Relaxed surfaces of Ni3Pt2Ga10 (R-3m)

Miller indices refer to the conventional cell with roughly a = 4.1 Å, c = 49.8 Å. A slab's termination, or an adsorbate's site, needn't be the most stable one. Unless it was free, the lattice is the bulk crystal's, which may come from another functional.

A (0001) slab (10 Ga, 3 Ni and 2 Pt atoms), relaxed in r2SCAN:
15
Lattice="4.0351 0 0 -2.0176 3.4945 0 0 0 29.5179" pbc="T T F"
Ga 0 0 7.163
Pt 2.018 1.165 8.106
Ga 0 2.33 9.172
Ga 2.018 1.165 10.757
Ni 0 2.33 11.545
Ga 0 0 12.315
Ga 0 2.33 13.968
Ni 0 0 14.759
Ga 2.018 1.165 15.55
Ga 0 0 17.203
Ni 2.018 1.165 17.973
Ga 0 2.33 18.761
Ga 2.018 1.165 20.346
Pt 0 2.33 21.412
Ga 0 0 22.355

A (01-15) slab (40 Ga, 12 Ni and 8 Pt atoms), relaxed in r2SCAN:
60
Lattice="4.0351 0 0 2.0176 17.8416 0 0 0 25.9402" pbc="T T F"
Ga 2.021 3.928 7.085
Ga 4.038 7.737 7.224
Ga 4.038 0.089 7.406
Ga 2.019 11.081 7.488
Ga 4.037 14.537 7.539
Pt 4.039 2.63 7.827
Pt 2.021 6.361 7.835
Ni 4.037 9.94 8.085
Ni 2.02 13.386 8.144
Ni 4.038 16.852 8.11
Ga 2.021 1.334 8.714
Ga 4.038 5.073 8.671
Ga 2.019 8.792 8.868
Ga 4.037 12.229 8.903
Ga 2.02 15.7 8.918
Ga 4.038 2.689 10.386
Ga 2.018 6.474 10.409
Ga 4.035 9.86 10.511
Ga 4.038 16.738 10.531
Ga 2.018 13.324 10.566
Pt 4.037 5.127 11.208
Pt 2.021 1.403 11.275
Ni 2.018 8.711 11.304
Ni 4.037 12.163 11.347
Ni 2.02 15.623 11.37
Ga 2.02 3.838 12.113
Ga 4.037 7.585 12.138
Ga 4.039 0.062 12.158
Ga 2.02 11.008 12.158
Ga 4.038 14.479 12.193
Ga 2.014 8.656 13.748
Ga 2.015 1.455 13.827
Ga 4.032 5.232 13.782
Ga 4.033 12.127 13.782
Ga 2.016 15.55 13.802
Ni 4.032 7.512 14.571
Ni 2.016 10.972 14.593
Ni 4.035 14.424 14.636
Pt 4.034 0.166 14.732
Pt 2.014 3.89 14.665
Ga 2.015 6.397 15.41
Ga 4.034 9.811 15.374
Ga 2.018 13.275 15.43
Ga 4.035 16.661 15.531
Ga 4.033 2.604 15.555
Ga 4.033 7.435 17.022
Ga 2.016 10.906 17.037
Ga 4.033 14.343 17.073
Ga 2.014 3.96 17.226
Ga 4.032 0.22 17.269
Ni 2.015 6.283 17.83
Ni 4.033 9.749 17.796
Ni 2.016 13.195 17.855
Pt 4.031 2.663 18.113
Pt 4.032 16.774 18.106
Ga 2.015 8.598 18.401
Ga 4.032 5.205 18.534
Ga 4.034 12.054 18.452
Ga 2.014 15.398 18.716
Ga 2.014 1.365 18.856

A (01-12) slab (60 Ga, 18 Ni and 12 Pt atoms), relaxed in r2SCAN:
90
Lattice="8.0703 0 0 0 17.0244 0 0 0 24.605" pbc="T T F"
Ga 4.02 14.124 7.673
Ga 2.256 11.673 7.881
Ga 5.78 11.706 7.923
Ni 1.773 13.963 7.926
Ni 6.265 13.98 7.967
Ga 1.84 16.242 7.977
Ga 6.23 16.252 7.993
Ga 2.192 1.661 8.152
Ga 5.895 1.663 8.181
Ga 8.037 7.706 8.245
Ga 4.022 7.605 8.263
Pt 4.033 10.113 8.49
Pt 8.024 10.272 8.515
Ga 1.985 4.005 8.947
Ga 8.066 12.756 8.868
Ga 6.056 4.021 8.956
Pt 1.969 6.507 9.103
Pt 6.057 6.513 9.147
Ni 8.069 15.167 9.344
Ga 1.966 9.086 9.455
Ga 6.059 9.072 9.548
Ga 0.011 0.554 9.637
Ga 4.03 0.333 9.67
Ni 4.025 2.766 9.66
Ni 8.057 2.877 9.802
Ga 4.014 5.237 10.091
Ga 8.055 5.283 10.186
Ga 2.112 14.063 10.271
Ga 5.962 14.114 10.311
Ni 1.978 16.489 10.512
Ni 6.097 16.544 10.546
Ga 4.036 10.812 10.911
Ga 2.021 1.947 10.992
Ga 6.037 1.958 10.99
Ga 8.063 10.865 10.982
Ni 4.044 13.142 11.285
Ni 8.062 13.231 11.259
Ga 2.015 7.094 11.557
Ga 6.06 7.104 11.62
Ga 4.047 15.58 11.65
Ga 8.055 15.632 11.755
Pt 1.997 9.618 11.954
Pt 6.067 9.675 12.045
Ga 4.027 3.32 12.173
Ga 0.004 3.35 12.255
Ga 2.014 12.24 12.35
Ga 6.061 12.27 12.432
Pt 4.021 5.915 12.56
Pt 0.02 5.971 12.651
Ga 2.033 16.982 12.85
Ga 6.04 0.01 12.955
Ga 0.002 8.496 13.048
Ga 4.028 8.485 12.985
Ni 2.026 2.359 13.346
Ni 6.043 2.448 13.32
Ga 2.024 4.724 13.623
Ga 4.05 13.632 13.615
Ga 8.067 13.643 13.613
Ga 6.052 4.778 13.694
Ni 0.04 16.125 14.093
Ni 3.991 16.07 14.059
Ga 4.125 1.475 14.294
Ga 7.976 1.527 14.334
Ga 2.033 10.307 14.419
Ga 6.074 10.353 14.514
Ni 2.031 12.713 14.803
Ni 6.063 12.824 14.945
Ga 6.058 15.257 14.935
Ga 2.007 15.036 14.968
Ga 0.051 6.504 15.15
Ga 4.029 6.518 15.057
Ni 2.019 0.422 15.261
Pt 0.049 9.083 15.501
Pt 4.031 9.077 15.458
Ga 4.032 11.569 15.649
Ga 2.022 2.834 15.737
Ga 0.033 11.585 15.658
Pt 2.064 5.318 16.09
Pt 6.054 5.476 16.115
Ga 6.066 7.985 16.342
Ga 2.05 7.884 16.36
Ga 4.193 13.926 16.424
Ga 7.896 13.929 16.453
Ni 3.822 1.61 16.638
Ga 0.178 16.372 16.628
Ga 3.858 16.363 16.612
Ni 0.244 1.626 16.679
Ga 4.307 3.884 16.682
Ga 7.832 3.916 16.724
Ga 6.068 1.465 16.932

A (01-18) slab (40 Ga, 12 Ni and 8 Pt atoms), relaxed in r2SCAN:
60
Lattice="4.0351 0 0 0 19.2676 0 0 0 26.7583" pbc="T T F"
Ga 0 5.339 7.172
Pt 2.018 3.906 7.567
Ga 2.018 8.676 7.898
Ga 0 2.456 7.999
Ni 0 7.437 8.278
Ga 0 12.112 8.545
Ga 2.018 6.193 8.882
Ni 2.018 10.864 8.906
Ga 2.018 15.525 9.031
Ga 0 0.049 9.205
Ga 0 9.587 9.436
Ni 0 14.317 9.5
Pt 2.018 17.959 9.887
Ga 2.018 13.035 10.039
Ga 2.018 3.697 10.055
Ga 0 16.526 10.482
Pt 0 2.283 10.635
Ga 0 6.999 10.66
Ga 2.018 0.863 11.208
Ni 2.018 5.758 11.279
Ga 2.018 10.388 11.281
Ga 0 13.76 11.846
Ga 0 4.537 11.936
Ni 0 9.115 11.853
Ni 2.018 12.518 12.446
Ga 2.018 17.525 12.405
Ga 2.018 7.871 12.498
Pt 0 16.105 13.02
Ga 0 11.249 13.067
Ga 0 1.939 13.156
Ga 2.018 14.624 13.602
Pt 2.018 0.458 13.739
Ga 2.018 5.315 13.691
Ni 0 4.045 14.312
Ga 0 8.692 14.26
Ga 0 18.307 14.353
Ga 2.018 12.027 14.823
Ga 2.018 2.804 14.912
Ni 2.018 7.449 14.905
Ga 0 6.175 15.477
Ni 0 10.806 15.479
Ga 0 15.701 15.55
Ga 2.018 9.565 16.098
Pt 2.018 14.28 16.123
Ga 2.018 0.037 16.277
Ga 0 3.528 16.719
Ga 0 12.867 16.703
Pt 0 17.873 16.871
Ni 2.018 2.247 17.258
Ga 2.018 6.977 17.322
Ga 2.018 16.515 17.553
Ga 0 1.039 17.727
Ni 0 5.7 17.852
Ga 0 10.371 17.876
Ga 2.018 4.451 18.213
Ni 2.018 9.127 18.481
Ga 2.018 14.107 18.76
Ga 0 7.887 18.86
Pt 0 12.658 19.192
Ga 2.018 11.225 19.586
